Relaxed structures from a DFT study of a Si dangling bond (backed by two Ge and one Si) near the interface of HfO2/SiO2 on Si0.75Ge0.25(001) strained to Si

They can include metastable forms and reference structures, such as a clean host or a free molecule. Learned potentials proposed many of the starting structures, and made any amorphous part.

A reaction's end (Ge22H5Hf33O130Si100, net moment 1 μB), relaxed in r2SCAN:
290
Lattice="10.8885 0 0 0 10.8885 0 1.0626 -0.3853 38.1647" pbc="T T T"
O 2.849 2.779 0.058
O 8.31 8.155 0.107
Si 4.049 3.878 0.208
Si 9.489 9.273 0.19
Si 1.612 1.758 0.34
Si 2.025 7.083 0.299
Si 4.088 9.432 0.302
Si 9.73 4.197 0.36
Si 7.196 7.018 0.414
Si 7.285 1.573 0.502
Si 0.254 8.155 1.5
Si 8.519 0.025 1.637
Ge 2.836 0.083 1.563
Si 5.645 2.771 1.601
Si 3.089 5.521 1.64
Ge 5.597 8.216 1.649
Ge 8.332 5.461 1.745
Ge 0.116 2.813 1.763
Si 4.279 1.404 2.971
Ge 1.604 4.226 3.03
Si 9.814 6.846 2.998
Si 1.524 9.543 2.972
Ge 7.042 9.61 3.007
Si 9.751 1.354 3.12
Si 6.959 4.08 3.076
Si 4.349 6.825 3.111
Si 0.251 0.007 4.435
Si 5.626 0.065 4.376
Si 8.355 2.736 4.421
Ge 2.948 2.76 4.407
Si 0.219 5.531 4.435
Si 2.92 8.219 4.372
Ge 8.42 8.186 4.404
Si 5.69 5.475 4.475
Si 1.581 1.386 5.811
Si 6.987 1.393 5.756
Si 4.297 4.137 5.789
Si 9.746 4.118 5.777
Si 7.049 6.83 5.831
Si 1.578 6.877 5.762
Si 4.295 9.568 5.768
Si 9.76 9.574 5.783
Ge 8.366 0.037 7.148
Si 2.969 0.059 7.165
Ge 5.631 2.743 7.155
Si 0.211 2.754 7.166
Ge 2.928 5.508 7.16
Si 8.421 5.485 7.179
Si 5.664 8.207 7.164
Ge 11.084 8.183 7.17
Si 9.742 1.398 8.541
Si 1.558 4.127 8.543
Si 4.3 1.392 8.583
Ge 7.016 4.137 8.556
Si 4.326 6.843 8.555
Si 9.735 6.826 8.594
Ge 1.583 9.588 8.554
Si 7.017 9.553 8.559
Si 5.696 0.045 9.931
Si 11.045 0.023 9.918
Si 2.956 2.812 9.902
Si 11.106 5.47 9.945
Si 8.369 8.203 9.944
Ge 8.366 2.719 9.969
Si 5.642 5.488 9.951
Ge 2.971 8.194 9.968
Si 1.561 1.417 11.139
Si 9.714 4.137 11.291
Si 1.567 6.822 11.333
Si 6.994 6.849 11.294
Si 4.382 9.582 11.296
Si 7.004 1.356 11.404
Si 4.316 4.13 11.362
Si 9.701 9.561 11.358
Ge 2.965 0.125 12.516
Ge 11.064 2.679 12.554
Si 2.981 5.547 12.71
Ge 8.342 5.494 12.701
Si 11.1 8.195 12.688
Si 8.339 -0.01 12.806
Si 5.663 2.745 12.769
Ge 5.688 8.207 12.757
Ge 1.569 4.087 13.899
Si 1.65 9.61 13.879
Si 4.291 1.345 14.089
Si 9.772 1.335 14.071
Si 9.748 6.864 14.09
Si 6.989 4.117 14.165
Si 4.241 6.924 14.192
Ge 7.038 9.537 14.361
Si 2.641 2.512 15.243
Si 10.921 5.224 15.246
Si 0.546 0.186 15.305
Si 8.713 2.981 15.329
Si 3.258 8.78 15.361
Si 5.055 10.429 15.413
Si 5.84 5.767 15.455
Si 8.252 7.844 15.637
O 1.569 1.383 15.753
O 9.819 4.113 15.812
O 7.063 6.76 15.897
H 0.8 5.833 16.354
O 3.065 3.309 16.591
O 8.169 2.204 16.663
O 11.182 10.249 16.708
H 5.292 -0.028 16.821
O 2.467 8.651 16.828
O 5.117 5.41 16.874
O 8.895 8.082 17.135
Si 1.268 9.366 17.683
Si 2.588 3.385 18.134
O 6.463 3.544 18.062
Si 7.852 2.716 18.166
O 1.062 3.976 18.242
O 10.028 5.911 18.169
Si 5.309 4.654 18.282
Si 9.782 7.5 18.371
O 11.214 8.254 18.388
O 9.218 3.469 18.661
O 2.68 1.908 18.759
O 3.82 4.229 18.803
Si 10.495 4.489 18.815
O 1.956 10.269 18.836
O 7.452 1.491 19.118
O 5.945 5.579 19.452
Si 2.057 0.757 19.688
O 8.997 7.737 19.8
O 11.441 1.273 20.05
O 6.656 10.067 20.142
Si 7.522 0.543 20.412
O 10.72 4.732 20.388
O 9.116 0.249 20.608
O 2.915 0.563 21.039
Si 6.377 5.184 20.966
Si 10.38 1.027 21.218
O 7.82 4.525 21.24
Si 9.184 7.986 21.395
Hf 5.987 8.794 21.47
O 5.271 4.151 21.592
O 6.372 6.654 21.674
O 7.058 1.211 21.8
O 3.238 5.748 21.823
O 10.353 8.95 21.756
Hf 9.705 4.457 21.992
O 4.138 8.221 22.046
O 10.019 2.41 22.063
O 9.31 6.574 22.246
O 7.842 8.566 22.22
O 2.839 3.132 22.324
Si 3.876 4.356 22.349
O 1.537 7.689 22.311
O 11.039 0.275 22.498
Si 3 7.175 22.53
O 5.381 10.268 22.733
Hf 3.133 1.024 22.948
O 11.28 4.806 23.308
Hf 0.682 9.225 23.288
Hf 7.567 6.627 23.496
O 2.574 9.945 23.451
Hf 6.565 0.842 23.689
O 4.888 1.948 23.741
O 1.578 1.806 23.898
O 3.827 4.589 24.008
O 6.456 4.998 23.979
Hf 10.422 1.531 24.118
O 8.846 4.854 24.112
O 8.395 1.97 24.164
O 3.332 7.195 24.206
O 5.866 7.604 24.205
Hf 1.833 3.819 24.334
Hf 4.427 9.183 24.284
O 11.449 7.816 24.821
Hf 10.416 6.021 24.895
O 10.621 10.591 24.892
O 8.716 7.44 24.952
O 6.208 10.137 25.046
Hf 5.024 5.912 25.144
O 3.703 0.326 25.216
Hf 7.489 3.595 25.171
O 10.984 3.064 25.419
O 1.366 5.468 25.629
O 6.566 1.66 25.702
Hf 4.527 2.187 25.879
O 2.702 3 26.06
O 5.573 4 26.089
Hf 2.143 7.305 26.17
O 3.701 8.761 26.188
O 6.685 6.259 26.484
O 3.744 6.009 26.668
O 8.59 9.753 26.683
O 9.778 5.98 26.771
Hf 6.807 -0.258 26.91
Hf 8.284 7.57 26.946
Hf 10.508 10.407 26.947
O 1.44 0.763 27.008
O 1.264 9.105 27.027
O 7.98 3.741 27.063
Hf 3.005 10.462 27.061
O 9.907 1.439 27.189
Hf 0.921 2.701 27.316
O 4.673 0.878 27.51
O 6.475 8.805 27.71
Hf 6.492 4.899 28.048
O 1.929 6.889 28.23
O 9.956 7.925 28.186
O 7.247 1.118 28.347
O 10.37 3.898 28.367
Hf 8.858 2.477 28.535
O 2.221 3.773 28.48
O 4.886 3.655 28.61
Hf 3.36 5.452 28.652
O 8.009 6.148 28.708
Hf 9.94 5.837 28.913
O 5.204 6.373 29.004
O 2.754 9.707 29.022
O 10.602 10.317 29.03
Hf 0.817 8.494 29.136
Hf 5.576 1.862 29.36
O 0.899 1.853 29.507
Hf 5.737 8.313 29.536
O 7.281 3.455 29.56
O 5.388 10.476 29.817
O 3.704 1.497 30.051
O 11.053 6.917 30.275
O 9.255 1.859 30.429
Hf 2.328 2.956 30.365
O 2.875 5.097 30.538
O 7.353 8.156 30.509
Hf 10.878 0.472 30.741
Hf 3.584 10.354 30.676
O 9.521 4.637 30.926
O 4.381 8.46 31.039
O 0.904 9.345 31.043
O 5.829 2.49 31.392
Hf 7.906 3.232 31.547
O 1.923 0.846 31.759
O 1.034 3.666 31.834
Si 7.689 8.386 32.073
O 3.483 3.37 32.222
Si 10.554 4.476 32.151
O 7.055 4.916 32.231
O 9.153 7.84 32.348
Hf 11.146 7.849 32.295
O 9.858 0.073 32.43
O 2.375 7.196 32.411
O 7.434 9.944 32.4
Hf 2.492 5.171 32.62
Si 4.81 2.59 32.666
O 7.787 1.693 32.78
O 11.213 5.797 32.798
O 6.488 7.581 32.912
O 3.19 9.828 32.851
Si 8.374 0.223 33.048
O 4.237 1.108 33.041
Si 2.725 0.465 33.148
O 4.709 5.935 33.093
Hf 4.04 7.941 33.102
Si 6.358 5.927 33.247
O 9.739 3.567 33.262
O 5.416 3.314 33.997
O 11.187 8.69 34.089
O 1.898 0.774 34.465
O 2.442 5.186 34.582
O 8.191 0.002 34.661
O 7.17 5.82 34.661
Si 9.937 3.38 34.923
O 3.409 7.615 34.962
O 11.472 2.859 35.275
O 8.762 2.409 35.435
O 9.266 7.416 35.397
O 3.456 2.541 35.48
Si 5.083 2.788 35.521
O 9.579 4.843 35.499
Si 10.756 8.104 35.522
O 6.14 1.537 35.641
Si 1.933 1.94 35.603
Si 8.46 6.03 35.639
Si 2.453 6.444 35.596
Si 7.74 1.161 35.69
O 11.829 6.953 35.895
O 5.444 3.784 36.764
O 10.817 9.196 36.756
O 1.865 1.236 37.061
O 2.912 5.894 37.056
O 7.827 6.002 37.134
O 7.994 0.602 37.179
H 5.796 9.612 37.255
H 10.032 2.996 37.552
H 11.722 4.706 37.788
O 4.034 7.948 38

A reaction's end (Ge22H5Hf33O130Si100, net moment 1 μB), relaxed in HSE06:
290
Lattice="10.8885 0 0 0 10.8885 0 1.0626 -0.3853 38.1647" pbc="T T T"
O 2.835 2.748 0.11
Si 4.041 3.839 0.246
O 8.311 8.119 0.163
Si 9.479 9.246 0.222
Si 2.028 7.077 0.294
Si 4.083 9.412 0.319
Si 1.603 1.716 0.35
Si 7.187 6.982 0.422
Si 7.441 1.729 0.529
Si 9.04 3.484 0.514
Si 0.252 8.118 1.509
Ge 2.819 0.046 1.589
Si 5.644 2.743 1.64
Si 3.065 5.5 1.639
Si 8.504 0.009 1.657
Ge 10.929 2.75 1.734
Ge 8.266 5.355 1.739
Ge 5.579 8.175 1.662
Si 4.273 1.362 2.978
Ge 1.534 4.205 2.983
Si 9.797 6.761 2.954
Si 1.502 9.502 2.992
Ge 7.011 9.594 3.001
Si 6.889 4.063 3.15
Si 4.32 6.79 3.126
Si 9.75 1.286 3.167
Si 5.602 0.028 4.394
Ge 2.9 2.731 4.365
Si 8.334 2.698 4.427
Si 0.183 5.49 4.435
Ge 8.395 8.129 4.354
Si 2.897 8.184 4.381
Si 5.63 5.455 4.527
Si 0.238 10.833 4.473
Si 1.566 1.354 5.809
Si 6.966 1.357 5.76
Si 4.233 4.094 5.791
Si 9.719 4.08 5.78
Si 1.548 6.837 5.756
Si 7.027 6.809 5.831
Si 4.271 9.533 5.778
Si 9.726 9.504 5.775
Ge 8.342 -0.013 7.138
Ge 5.594 2.706 7.144
Si 2.951 0.032 7.166
Si 11.079 2.719 7.162
Ge 2.886 5.471 7.167
Si 8.397 5.456 7.173
Ge 11.055 8.135 7.17
Si 5.645 8.179 7.168
Si 9.721 1.356 8.526
Si 1.524 4.091 8.55
Ge 6.982 4.107 8.54
Si 4.302 6.808 8.545
Ge 1.555 9.556 8.541
Si 4.277 1.358 8.586
Si 9.709 6.785 8.599
Si 6.993 9.522 8.562
Si 5.676 0.016 9.93
Si 11.021 -0.01 9.907
Ge 8.342 2.685 9.947
Si 2.933 2.783 9.897
Si 11.081 5.436 9.948
Si 5.616 5.457 9.94
Si 8.346 8.171 9.939
Ge 2.95 8.165 9.954
Si 1.537 1.384 11.124
Si 9.687 4.103 11.279
Si 1.547 6.795 11.323
Si 6.968 6.819 11.279
Si 9.681 9.532 11.346
Si 4.361 9.552 11.285
Si 6.984 1.329 11.394
Si 4.293 4.103 11.351
Ge 2.944 0.098 12.501
Ge 11.041 2.646 12.538
Si 2.967 5.527 12.696
Ge 8.317 5.466 12.683
Ge 5.67 8.179 12.743
Si 11.081 8.169 12.672
Si 8.323 -0.037 12.791
Si 5.643 2.72 12.754
Ge 1.551 4.063 13.871
Si 1.631 9.583 13.865
Si 4.272 1.321 14.069
Si 9.752 1.305 14.058
Si 6.967 4.093 14.147
Si 9.726 6.84 14.066
Si 4.226 6.9 14.182
Ge 7.023 9.509 14.342
Si 2.626 2.493 15.221
Si 10.897 5.199 15.213
Si 0.534 0.166 15.286
Si 8.691 2.958 15.305
Si 3.246 8.761 15.339
Si 5.832 5.747 15.442
Si 5.041 10.405 15.384
Si 8.242 7.821 15.622
O 1.553 1.367 15.719
O 9.794 4.091 15.77
O 7.054 6.738 15.876
H 0.767 5.803 16.328
O 8.155 2.194 16.647
O 3.046 3.29 16.57
O 11.185 10.241 16.694
H 5.278 -0.057 16.793
O 2.469 8.649 16.812
O 5.12 5.39 16.863
O 8.891 8.06 17.116
Si 1.272 9.361 17.666
Si 7.855 2.71 18.148
Si 2.581 3.375 18.113
O 6.465 3.534 18.058
O 1.063 3.978 18.23
O 10.037 5.91 18.165
Si 5.308 4.639 18.271
Si 9.786 7.497 18.355
O 11.215 8.25 18.363
O 9.219 3.47 18.628
O 2.661 1.901 18.74
O 3.819 4.209 18.777
Si 10.496 4.485 18.802
O 1.955 10.262 18.824
O 7.468 1.49 19.108
O 5.936 5.562 19.445
Si 2.051 0.75 19.673
O 9.016 7.745 19.788
O 11.436 1.254 20.044
O 6.657 10.073 20.129
Si 7.523 0.544 20.402
O 10.707 4.711 20.375
O 9.113 0.249 20.612
O 2.912 0.575 21.022
Si 6.371 5.184 20.96
Si 10.379 1.024 21.215
O 7.811 4.531 21.245
Si 9.191 7.983 21.383
Hf 5.99 8.793 21.451
O 5.266 4.162 21.595
O 6.366 6.656 21.66
O 7.055 1.213 21.786
O 3.238 5.762 21.831
O 10.349 8.942 21.777
Hf 9.701 4.458 21.985
O 4.147 8.23 22.042
O 10.024 2.408 22.057
O 9.308 6.569 22.228
O 7.843 8.553 22.196
O 2.842 3.151 22.33
O 1.551 7.708 22.311
Si 3.876 4.372 22.354
O 11.036 0.276 22.495
Si 3.01 7.192 22.532
O 5.409 10.256 22.732
Hf 3.125 1.038 22.93
O 11.267 4.804 23.308
Hf 0.693 9.237 23.29
O 2.589 9.961 23.442
Hf 7.568 6.633 23.483
Hf 6.57 0.85 23.676
O 4.881 1.936 23.727
O 1.577 1.822 23.88
O 3.832 4.602 24.009
O 6.461 5.008 23.986
Hf 10.429 1.545 24.11
O 8.845 4.864 24.105
O 8.398 1.984 24.159
O 3.342 7.213 24.204
O 5.873 7.607 24.206
Hf 1.834 3.832 24.335
Hf 4.438 9.194 24.283
O 11.454 7.829 24.82
Hf 10.417 6.033 24.887
O 8.719 7.438 24.941
O 10.635 10.614 24.894
O 6.214 10.157 25.047
O 3.705 0.333 25.224
Hf 7.49 3.607 25.175
Hf 5.034 5.918 25.151
O 10.997 3.065 25.419
O 1.368 5.485 25.613
O 6.565 1.678 25.681
Hf 4.528 2.189 25.861
O 2.705 3.008 26.05
O 5.576 4.008 26.093
Hf 2.149 7.317 26.168
O 3.702 8.775 26.182
O 6.692 6.269 26.491
O 3.746 6.027 26.667
O 8.605 9.766 26.678
O 9.783 5.997 26.765
Hf 6.823 -0.242 26.906
Hf 8.297 7.579 26.939
Hf 10.524 10.427 26.948
O 1.453 0.774 27.019
O 1.276 9.121 27.03
O 7.979 3.753 27.069
Hf 3.015 10.472 27.067
O 9.925 1.456 27.201
Hf 0.932 2.711 27.32
O 4.685 0.902 27.503
O 6.499 8.827 27.714
Hf 6.507 4.918 28.059
O 1.935 6.899 28.224
O 9.971 7.931 28.179
O 7.253 1.141 28.335
O 10.378 3.914 28.367
Hf 8.867 2.495 28.537
O 2.237 3.784 28.479
O 4.905 3.687 28.635
Hf 3.376 5.467 28.65
O 8.024 6.169 28.709
Hf 9.957 5.859 28.904
O 5.213 6.402 29.004
O 2.769 9.717 29.028
O 10.619 10.325 29.027
Hf 0.829 8.508 29.134
Hf 5.591 1.88 29.362
O 0.913 1.871 29.52
Hf 5.767 8.34 29.543
O 7.296 3.464 29.569
O 5.399 10.494 29.805
O 3.723 1.513 30.052
O 11.061 6.935 30.272
O 9.258 1.858 30.422
Hf 2.348 2.974 30.366
O 2.881 5.109 30.53
O 7.378 8.222 30.526
Hf 10.888 0.483 30.739
Hf 3.6 10.374 30.677
O 9.549 4.621 30.959
O 4.414 8.492 31.046
O 0.906 9.356 31.04
O 5.859 2.479 31.407
Hf 7.929 3.235 31.555
O 1.944 0.848 31.753
O 1.075 3.68 31.848
Si 7.722 8.414 32.09
O 3.526 3.396 32.207
Si 10.594 4.48 32.173
O 7.074 4.915 32.24
O 9.179 7.851 32.347
Hf 11.169 7.862 32.301
O 9.887 0.096 32.438
O 2.41 7.219 32.419
O 7.474 9.958 32.47
Hf 2.531 5.192 32.614
Si 4.833 2.597 32.675
O 7.834 1.713 32.804
O 11.255 5.812 32.787
O 6.521 7.592 32.908
O 3.212 9.846 32.853
O 4.242 1.124 33.042
Si 8.42 0.247 33.088
Si 2.736 0.478 33.146
O 4.747 5.958 33.089
Hf 4.079 7.962 33.101
Si 6.393 5.942 33.245
O 9.812 3.582 33.306
O 5.423 3.303 34.019
O 11.182 8.723 34.091
O 1.899 0.803 34.45
O 2.485 5.211 34.573
O 8.263 0.047 34.707
O 7.212 5.837 34.652
Si 9.991 3.409 34.963
O 3.474 7.633 34.964
O 11.509 2.874 35.352
O 9.298 7.424 35.412
O 3.486 2.512 35.51
O 8.8 2.46 35.461
Si 5.11 2.768 35.544
O 9.62 4.872 35.527
Si 10.778 8.128 35.524
Si 1.96 1.927 35.627
Si 8.488 6.044 35.645
Si 2.507 6.468 35.582
Si 7.799 1.205 35.731
O 6.192 1.541 35.657
O 0.999 6.999 35.852
O 5.446 3.744 36.807
O 10.815 9.175 36.792
O 2.925 5.902 37.045
O 1.903 1.171 37.055
O 7.827 6.014 37.124
O 8.075 0.72 37.236
H 5.806 9.614 37.291
H 11.384 5.623 37.445
O 4.027 7.944 37.998
H 11.311 5.238 38.08

A reaction's end (Ge22H5Hf33O130Si100, net moment 1 μB), relaxed in HSE06:
290
Lattice="10.8885 0 0 0 10.8885 0 1.0626 -0.3853 38.1647" pbc="T T T"
O 2.835 2.768 0.106
O 8.215 8.245 0.117
Si 4.04 3.861 0.233
Si 9.465 9.275 0.208
Si 1.6 1.738 0.34
Si 1.981 7.064 0.308
Si 4.063 9.386 0.303
Si 7.19 7.022 0.39
Si 7.441 1.72 0.511
Si 9.095 3.424 0.489
H 9.73 5.793 0.521
Si 0.222 8.132 1.519
Ge 2.836 0.063 1.565
Si 5.672 2.781 1.618
Si 3.057 5.506 1.643
Ge 8.477 5.475 1.59
Si 8.508 0.026 1.67
Ge 5.566 8.163 1.659
Ge 0.054 2.727 1.78
Si 4.29 1.395 2.959
Ge 1.533 4.22 2.993
Si 9.81 6.841 3.042
Si 1.512 9.525 2.974
Ge 7.004 9.598 2.994
Si 6.97 4.104 3.092
Si 4.319 6.79 3.13
Si 9.759 1.278 3.197
Si 5.607 0.051 4.381
Si 8.355 2.725 4.422
Ge 2.914 2.75 4.362
Si 2.904 8.203 4.375
Ge 8.38 8.175 4.404
Si 0.201 5.513 4.458
Si 5.68 5.467 4.492
Si 0.259 10.838 4.484
Si 6.975 1.382 5.747
Si 1.581 1.374 5.811
Si 4.27 4.112 5.769
Si 9.731 4.101 5.79
Si 7.027 6.825 5.846
Si 1.569 6.86 5.767
Si 9.741 9.532 5.8
Si 4.279 9.555 5.771
Ge 8.354 0.024 7.143
Ge 5.607 2.722 7.141
Si 2.961 0.048 7.167
Si 0.205 2.737 7.166
Ge 2.919 5.488 7.157
Si 8.406 5.473 7.181
Ge 11.066 8.148 7.182
Si 5.645 8.2 7.171
Si 9.734 1.382 8.535
Si 1.546 4.111 8.543
Ge 6.991 4.122 8.544
Ge 1.566 9.574 8.546
Si 4.289 1.375 8.586
Si 4.312 6.828 8.553
Si 9.719 6.8 8.606
Si 7.005 9.543 8.558
Si 5.687 0.032 9.93
Si 11.03 0.008 9.911
Si 2.945 2.799 9.897
Si 11.097 5.449 9.946
Si 5.627 5.475 9.944
Si 8.355 8.191 9.939
Ge 8.352 2.706 9.955
Ge 2.957 8.181 9.96
Si 1.548 1.402 11.126
Si 9.701 4.121 11.283
Si 1.555 6.809 11.327
Si 6.98 6.836 11.281
Si 9.69 9.548 11.349
Si 4.372 9.568 11.287
Si 6.994 1.344 11.397
Si 4.303 4.119 11.354
Ge 2.955 0.114 12.501
Ge 11.051 2.66 12.541
Si 2.975 5.54 12.699
Ge 8.329 5.483 12.685
Ge 5.679 8.194 12.746
Si 11.088 8.183 12.676
Si 8.33 -0.023 12.794
Si 5.652 2.735 12.756
Ge 1.559 4.077 13.877
Si 1.641 9.597 13.864
Si 4.281 1.335 14.072
Si 9.761 1.318 14.06
Si 6.978 4.107 14.147
Si 9.735 6.855 14.073
Si 4.234 6.913 14.184
Ge 7.031 9.523 14.346
Si 2.632 2.503 15.224
Si 10.905 5.211 15.22
Si 0.541 0.176 15.286
Si 8.698 2.969 15.308
Si 3.253 8.772 15.339
Si 5.839 5.758 15.444
Si 5.048 10.418 15.387
Si 8.247 7.833 15.626
O 1.559 1.376 15.72
O 9.801 4.102 15.774
O 7.059 6.751 15.879
H 0.775 5.814 16.334
O 8.159 2.202 16.647
O 3.049 3.297 16.575
O 11.189 10.247 16.692
H 5.285 -0.045 16.796
O 2.473 8.655 16.81
O 5.126 5.394 16.863
O 8.895 8.069 17.121
Si 1.275 9.367 17.665
Si 2.582 3.381 18.117
O 6.464 3.534 18.06
Si 7.856 2.713 18.151
O 1.063 3.983 18.233
O 10.04 5.915 18.167
Si 5.311 4.642 18.271
Si 9.79 7.502 18.358
O 11.219 8.256 18.363
O 9.219 3.475 18.63
O 2.663 1.907 18.746
O 3.82 4.216 18.779
Si 10.497 4.489 18.805
O 1.959 10.268 18.821
O 7.47 1.49 19.109
O 5.94 5.565 19.445
Si 2.052 0.753 19.675
O 9.018 7.747 19.79
O 11.436 1.253 20.044
O 6.656 10.071 20.128
Si 7.523 0.542 20.402
O 10.707 4.713 20.378
O 9.113 0.247 20.612
O 2.914 0.573 21.022
Si 6.371 5.182 20.961
Si 10.379 1.02 21.216
O 7.81 4.527 21.245
Si 9.188 7.98 21.387
Hf 5.988 8.791 21.451
O 5.263 4.16 21.592
O 6.365 6.653 21.662
O 7.053 1.208 21.787
O 3.234 5.758 21.83
O 10.346 8.939 21.782
Hf 9.699 4.454 21.987
O 4.145 8.224 22.042
O 10.023 2.404 22.057
O 9.305 6.566 22.229
O 7.84 8.551 22.198
O 2.84 3.145 22.329
O 1.549 7.705 22.311
Si 3.874 4.368 22.353
O 11.037 0.273 22.495
Si 3.007 7.187 22.532
O 5.406 10.252 22.733
Hf 3.124 1.032 22.932
O 11.265 4.799 23.309
Hf 0.692 9.232 23.293
O 2.588 9.956 23.442
Hf 7.565 6.628 23.485
Hf 6.568 0.843 23.678
O 4.879 1.93 23.73
O 1.575 1.816 23.88
O 3.829 4.597 24.007
O 6.459 5.002 23.985
Hf 10.427 1.538 24.11
O 8.843 4.858 24.104
O 8.396 1.977 24.159
O 3.339 7.207 24.204
O 5.87 7.6 24.208
Hf 1.833 3.826 24.335
Hf 4.436 9.189 24.284
O 11.452 7.822 24.821
Hf 10.414 6.027 24.888
O 8.717 7.431 24.942
O 10.633 10.606 24.893
O 6.213 10.149 25.048
O 3.704 0.324 25.227
Hf 7.487 3.6 25.174
Hf 5.031 5.911 25.15
O 10.995 3.058 25.418
O 1.365 5.478 25.614
O 6.563 1.67 25.682
Hf 4.526 2.18 25.864
O 2.703 3.001 26.05
O 5.574 4 26.091
Hf 2.147 7.309 26.169
O 3.699 8.767 26.184
O 6.689 6.259 26.488
O 3.744 6.018 26.668
O 8.602 9.756 26.679
O 9.779 5.987 26.764
Hf 6.82 -0.255 26.908
Hf 8.293 7.569 26.941
Hf 10.521 10.418 26.948
O 1.45 0.764 27.017
O 1.273 9.111 27.032
O 7.976 3.743 27.068
Hf 3.012 10.462 27.07
O 9.922 1.446 27.2
Hf 0.929 2.702 27.318
O 4.682 0.891 27.506
O 6.496 8.814 27.716
Hf 6.502 4.907 28.056
O 1.933 6.89 28.225
O 9.967 7.921 28.181
O 7.252 1.129 28.337
O 10.377 3.902 28.36
Hf 8.864 2.486 28.536
O 2.233 3.773 28.479
O 4.9 3.671 28.628
Hf 3.37 5.457 28.652
O 8.018 6.16 28.704
Hf 9.95 5.846 28.906
O 5.209 6.387 29.003
O 2.764 9.706 29.032
O 10.614 10.316 29.027
Hf 0.824 8.498 29.135
Hf 5.586 1.87 29.358
O 0.912 1.857 29.519
Hf 5.76 8.324 29.545
O 7.29 3.453 29.565
O 5.397 10.475 29.805
O 3.722 1.498 30.056
O 11.059 6.923 30.271
O 9.257 1.856 30.424
Hf 2.347 2.958 30.363
O 2.883 5.093 30.534
O 7.374 8.201 30.524
Hf 10.885 0.472 30.74
Hf 3.603 10.356 30.68
O 9.54 4.629 30.921
O 0.896 9.344 31.041
O 4.407 8.472 31.051
O 5.849 2.479 31.401
Hf 7.923 3.225 31.554
O 1.94 0.832 31.76
O 1.059 3.669 31.83
Si 10.578 4.476 32.138
Si 7.711 8.398 32.088
O 3.507 3.375 32.217
O 7.068 4.91 32.233
Hf 11.158 7.85 32.3
O 9.875 0.085 32.434
O 2.396 7.2 32.421
O 9.169 7.838 32.352
O 7.461 9.943 32.461
Hf 2.513 5.173 32.617
Si 4.825 2.585 32.669
O 7.811 1.695 32.793
O 11.239 5.796 32.778
O 6.506 7.58 32.905
O 3.212 9.827 32.855
O 4.245 1.107 33.036
Si 8.404 0.233 33.078
Si 2.739 0.46 33.148
O 4.734 5.941 33.094
Hf 4.057 7.94 33.117
O 9.768 3.57 33.248
Si 6.381 5.93 33.24
O 5.424 3.296 34.008
O 11.189 8.703 34.092
O 1.919 0.766 34.465
O 2.457 5.186 34.578
O 7.195 5.833 34.648
O 8.247 0.035 34.697
Si 9.977 3.403 34.907
O 3.434 7.595 34.976
O 11.511 2.865 35.236
O 8.802 2.45 35.438
O 9.28 7.434 35.403
O 3.484 2.512 35.493
Si 5.107 2.772 35.534
O 9.611 4.871 35.46
Si 10.77 8.117 35.525
Si 1.954 1.935 35.597
Si 8.485 6.043 35.621
Si 2.458 6.435 35.599
Si 7.796 1.2 35.717
O 6.191 1.547 35.66
O 11.841 6.963 35.871
O 5.437 3.759 36.791
O 10.835 9.183 36.78
O 1.869 1.238 37.055
O 2.857 5.87 37.072
O 7.842 6.004 37.109
O 8.079 0.707 37.22
H 10.636 3.432 37.321
H 5.783 9.558 37.258
O 3.987 7.927 38.006
